Relaxed structures from a DFT study of CH2C(C)O adsorbed on Ru(0001)

They can include metastable forms and reference structures, such as a clean host or a free molecule. Learned potentials proposed many of the starting structures, and made any amorphous part.

A slab (C3H2ORu64), relaxed in rev-vdW-DF2 with the first 32 atoms held:
70
Lattice="10.8425 0 0 -5.4212 9.3898 0 0 0 25" pbc="T T F"
Ru 0 1.565 6
Ru 2.711 1.565 6
Ru 5.421 1.565 6
Ru 8.132 1.565 6
Ru -1.355 3.912 6
Ru 1.355 3.912 6
Ru 4.066 3.912 6
Ru 6.777 3.912 6
Ru -2.711 6.26 6
Ru 0 6.26 6
Ru 2.711 6.26 6
Ru 5.421 6.26 6
Ru -4.066 8.607 6
Ru -1.355 8.607 6
Ru 1.355 8.607 6
Ru 4.066 8.607 6
Ru 1.355 0.783 8.138
Ru 4.066 0.783 8.138
Ru 6.777 0.783 8.138
Ru 9.487 0.783 8.138
Ru 0 3.13 8.138
Ru 2.711 3.13 8.138
Ru 5.421 3.13 8.138
Ru 8.132 3.13 8.138
Ru -1.355 5.477 8.138
Ru 1.355 5.477 8.138
Ru 4.066 5.477 8.138
Ru 6.777 5.477 8.138
Ru -2.711 7.825 8.138
Ru 0 7.825 8.138
Ru 2.711 7.825 8.138
Ru 5.421 7.825 8.138
Ru -4.061 8.595 10.241
Ru -0.007 1.564 10.259
Ru 2.721 1.56 10.278
Ru 5.423 1.56 10.274
Ru 8.124 1.563 10.272
Ru -1.344 3.905 10.266
Ru 1.358 3.911 10.264
Ru 4.076 3.911 10.275
Ru 6.777 3.894 10.275
Ru -2.721 6.246 10.268
Ru 0.006 6.259 10.268
Ru 2.72 6.262 10.268
Ru 5.424 6.271 10.282
Ru -1.349 8.62 10.276
Ru 1.368 8.605 10.268
Ru 4.09 8.596 10.278
Ru 6.783 0.766 12.326
Ru 9.432 0.799 12.324
Ru -0.026 3.145 12.326
Ru 5.417 3.125 12.331
Ru 8.145 3.13 12.327
Ru 2.732 3.187 12.321
Ru 6.77 5.418 12.33
Ru -1.363 5.467 12.326
Ru 1.366 5.483 12.326
Ru 4.075 5.501 12.34
Ru 0.008 7.806 12.329
Ru 2.751 7.825 12.341
Ru 4.05 0.772 12.424
Ru 1.333 0.906 12.396
Ru -2.591 7.719 12.353
Ru 5.387 7.811 12.445
C -3.948 8.538 13.556
C 2.082 0.236 14.332
O 3.419 0.329 14.376
C 1.246 1.344 14.643
H 0.222 1.164 14.973
H 1.726 2.249 15.026

A slab (C3H2ORu64), relaxed in rev-vdW-DF2 with the first 32 atoms held:
70
Lattice="10.8425 0 0 -5.4212 9.3898 0 0 0 25" pbc="T T F"
Ru 0 1.565 6
Ru 2.711 1.565 6
Ru 5.421 1.565 6
Ru 8.132 1.565 6
Ru -1.355 3.912 6
Ru 1.355 3.912 6
Ru 4.066 3.912 6
Ru 6.777 3.912 6
Ru -2.711 6.26 6
Ru 0 6.26 6
Ru 2.711 6.26 6
Ru 5.421 6.26 6
Ru -4.066 8.607 6
Ru -1.355 8.607 6
Ru 1.355 8.607 6
Ru 4.066 8.607 6
Ru 1.355 0.783 8.138
Ru 4.066 0.783 8.138
Ru 6.777 0.783 8.138
Ru 9.487 0.783 8.138
Ru 0 3.13 8.138
Ru 2.711 3.13 8.138
Ru 5.421 3.13 8.138
Ru 8.132 3.13 8.138
Ru -1.355 5.477 8.138
Ru 1.355 5.477 8.138
Ru 4.066 5.477 8.138
Ru 6.777 5.477 8.138
Ru -2.711 7.825 8.138
Ru 0 7.825 8.138
Ru 2.711 7.825 8.138
Ru 5.421 7.825 8.138
Ru 2.708 1.568 10.24
Ru 0.014 1.571 10.291
Ru 5.433 1.571 10.27
Ru 8.141 1.557 10.273
Ru -1.355 3.916 10.273
Ru 1.371 3.908 10.275
Ru 4.066 3.903 10.266
Ru 6.793 3.917 10.269
Ru -2.704 6.256 10.275
Ru 0.006 6.258 10.275
Ru 2.716 6.253 10.265
Ru 5.43 6.252 10.265
Ru -4.053 8.608 10.265
Ru -1.35 8.609 10.283
Ru 1.36 8.607 10.261
Ru 4.078 8.605 10.267
Ru 6.809 0.796 12.325
Ru 9.483 0.781 12.332
Ru 8.13 3.119 12.329
Ru -0.034 3.154 12.331
Ru 5.469 3.165 12.322
Ru -1.349 5.488 12.326
Ru 1.369 5.468 12.338
Ru 4.051 5.454 12.334
Ru 6.772 5.465 12.324
Ru 0.028 7.788 12.326
Ru 2.709 7.816 12.322
Ru 5.391 7.798 12.321
Ru 1.232 0.701 12.422
Ru 4.183 0.732 12.424
Ru 2.724 3.23 12.413
Ru -2.721 7.818 12.379
C 2.635 1.655 13.552
O -3.237 8.859 14.207
C 3.072 0.507 14.302
C 4.433 0.353 14.659
H -0.653 8.759 15.001
H 4.968 1.213 15.064

A slab (C3H2ORu64), relaxed in rev-vdW-DF2 with the first 32 atoms held:
70
Lattice="10.8425 0 0 -5.4212 9.3898 0 0 0 25" pbc="T T F"
Ru 0 1.565 6
Ru 2.711 1.565 6
Ru 5.421 1.565 6
Ru 8.132 1.565 6
Ru -1.355 3.912 6
Ru 1.355 3.912 6
Ru 4.066 3.912 6
Ru 6.777 3.912 6
Ru -2.711 6.26 6
Ru 0 6.26 6
Ru 2.711 6.26 6
Ru 5.421 6.26 6
Ru -4.066 8.607 6
Ru -1.355 8.607 6
Ru 1.355 8.607 6
Ru 4.066 8.607 6
Ru 1.355 0.783 8.138
Ru 4.066 0.783 8.138
Ru 6.777 0.783 8.138
Ru 9.487 0.783 8.138
Ru 0 3.13 8.138
Ru 2.711 3.13 8.138
Ru 5.421 3.13 8.138
Ru 8.132 3.13 8.138
Ru -1.355 5.477 8.138
Ru 1.355 5.477 8.138
Ru 4.066 5.477 8.138
Ru 6.777 5.477 8.138
Ru -2.711 7.825 8.138
Ru 0 7.825 8.138
Ru 2.711 7.825 8.138
Ru 5.421 7.825 8.138
Ru -1.351 8.598 10.244
Ru -0.004 1.563 10.277
Ru 2.702 1.561 10.264
Ru 5.434 1.555 10.283
Ru 8.136 1.56 10.263
Ru -1.352 3.893 10.273
Ru 1.367 3.905 10.267
Ru 4.071 3.91 10.263
Ru 6.784 3.909 10.277
Ru -0.011 6.246 10.261
Ru -2.709 6.271 10.28
Ru 2.718 6.256 10.267
Ru 5.429 6.26 10.269
Ru -4.043 8.596 10.281
Ru 1.36 8.617 10.276
Ru 4.079 8.607 10.267
Ru 1.295 0.8 12.332
Ru 9.486 0.766 12.327
Ru 0.012 3.131 12.327
Ru 8.126 3.126 12.331
Ru 2.685 3.154 12.319
Ru 5.445 3.171 12.324
Ru -1.364 5.415 12.329
Ru 1.346 5.479 12.325
Ru 4.074 5.483 12.326
Ru 6.787 5.501 12.339
Ru 2.722 7.803 12.326
Ru 5.457 7.826 12.342
Ru 6.775 0.774 12.428
Ru 4.033 0.912 12.388
Ru 0.114 7.721 12.35
Ru -2.749 7.804 12.442
C -1.238 8.524 13.552
C 4.774 0.239 14.347
O 3.992 1.272 14.502
C 6.219 0.343 14.553
H 1.287 8.811 14.886
H 6.507 1.22 15.147

A slab (C3H2ORu64), relaxed in rev-vdW-DF2 with the first 32 atoms held:
70
Lattice="10.8425 0 0 -5.4212 9.3898 0 0 0 25" pbc="T T F"
Ru 0 1.565 6
Ru 2.711 1.565 6
Ru 5.421 1.565 6
Ru 8.132 1.565 6
Ru -1.355 3.912 6
Ru 1.355 3.912 6
Ru 4.066 3.912 6
Ru 6.777 3.912 6
Ru -2.711 6.26 6
Ru 0 6.26 6
Ru 2.711 6.26 6
Ru 5.421 6.26 6
Ru -4.066 8.607 6
Ru -1.355 8.607 6
Ru 1.355 8.607 6
Ru 4.066 8.607 6
Ru 1.355 0.783 8.138
Ru 4.066 0.783 8.138
Ru 6.777 0.783 8.138
Ru 9.487 0.783 8.138
Ru 0 3.13 8.138
Ru 2.711 3.13 8.138
Ru 5.421 3.13 8.138
Ru 8.132 3.13 8.138
Ru -1.355 5.477 8.138
Ru 1.355 5.477 8.138
Ru 4.066 5.477 8.138
Ru 6.777 5.477 8.138
Ru -2.711 7.825 8.138
Ru 0 7.825 8.138
Ru 2.711 7.825 8.138
Ru 5.421 7.825 8.138
Ru 5.435 1.557 10.243
Ru 0.01 1.562 10.268
Ru 2.715 1.555 10.281
Ru 8.127 1.56 10.274
Ru -1.339 3.908 10.274
Ru 1.35 3.911 10.269
Ru 4.078 3.902 10.264
Ru 6.788 3.907 10.262
Ru 0.008 6.245 10.275
Ru -2.708 6.256 10.268
Ru 2.717 6.253 10.274
Ru 5.425 6.255 10.272
Ru -4.059 8.606 10.272
Ru -1.345 8.602 10.268
Ru 1.357 8.61 10.28
Ru 4.07 8.607 10.268
Ru 1.364 0.768 12.335
Ru 9.463 0.785 12.335
Ru -0.003 3.118 12.329
Ru 8.166 3.153 12.326
Ru -1.361 5.471 12.329
Ru 1.351 5.489 12.327
Ru 4.07 5.489 12.342
Ru 6.792 5.483 12.327
Ru -2.706 7.826 12.335
Ru 0.003 7.772 12.329
Ru 2.7 7.842 12.334
Ru 5.423 7.83 12.324
Ru 3.983 0.71 12.381
Ru 6.845 0.741 12.416
Ru 2.709 3.152 12.37
Ru 5.398 3.222 12.398
C 5.391 1.489 13.559
C 4.16 3.459 14.225
H 3.119 2.981 14.311
C 5.172 2.42 14.71
H 4.168 4.373 14.838
O 5.811 2.494 15.745

A slab (C3H2ORu64), relaxed in rev-vdW-DF2 with the first 32 atoms held:
70
Lattice="10.8425 0 0 -5.4212 9.3898 0 0 0 25" pbc="T T F"
Ru 0 1.565 6
Ru 2.711 1.565 6
Ru 5.421 1.565 6
Ru 8.132 1.565 6
Ru -1.355 3.912 6
Ru 1.355 3.912 6
Ru 4.066 3.912 6
Ru 6.777 3.912 6
Ru -2.711 6.26 6
Ru 0 6.26 6
Ru 2.711 6.26 6
Ru 5.421 6.26 6
Ru -4.066 8.607 6
Ru -1.355 8.607 6
Ru 1.355 8.607 6
Ru 4.066 8.607 6
Ru 1.355 0.783 8.138
Ru 4.066 0.783 8.138
Ru 6.777 0.783 8.138
Ru 9.487 0.783 8.138
Ru 0 3.13 8.138
Ru 2.711 3.13 8.138
Ru 5.421 3.13 8.138
Ru 8.132 3.13 8.138
Ru -1.355 5.477 8.138
Ru 1.355 5.477 8.138
Ru 4.066 5.477 8.138
Ru 6.777 5.477 8.138
Ru -2.711 7.825 8.138
Ru 0 7.825 8.138
Ru 2.711 7.825 8.138
Ru 5.421 7.825 8.138
Ru 0.015 1.566 10.267
Ru 2.713 1.567 10.27
Ru 5.434 1.557 10.269
Ru 8.134 1.558 10.275
Ru -1.349 3.913 10.273
Ru 1.363 3.904 10.268
Ru 4.075 3.908 10.268
Ru 6.783 3.909 10.267
Ru -2.703 6.258 10.265
Ru 0.012 6.265 10.277
Ru 2.713 6.26 10.271
Ru 5.428 6.257 10.268
Ru -4.053 8.602 10.273
Ru -1.337 8.606 10.277
Ru 1.364 8.605 10.255
Ru 4.067 8.605 10.276
Ru 1.361 0.774 12.327
Ru 4.026 0.811 12.326
Ru 9.528 0.806 12.328
Ru 0.002 3.134 12.326
Ru 2.725 3.138 12.329
Ru 5.433 3.114 12.335
Ru 8.13 3.122 12.338
Ru -1.356 5.449 12.328
Ru 1.359 5.421 12.327
Ru 4.059 5.492 12.335
Ru 6.776 5.475 12.329
Ru -2.73 7.833 12.329
Ru 5.412 7.828 12.336
Ru 6.783 0.893 12.403
Ru -0.078 7.777 12.424
Ru 2.807 7.772 12.397
C 1.465 8.665 13.548
O -0.312 7.661 14.471
C 0.821 8.308 14.815
C 1.246 8.559 16.072
H 2.182 9.093 16.225
H 0.665 8.233 16.933
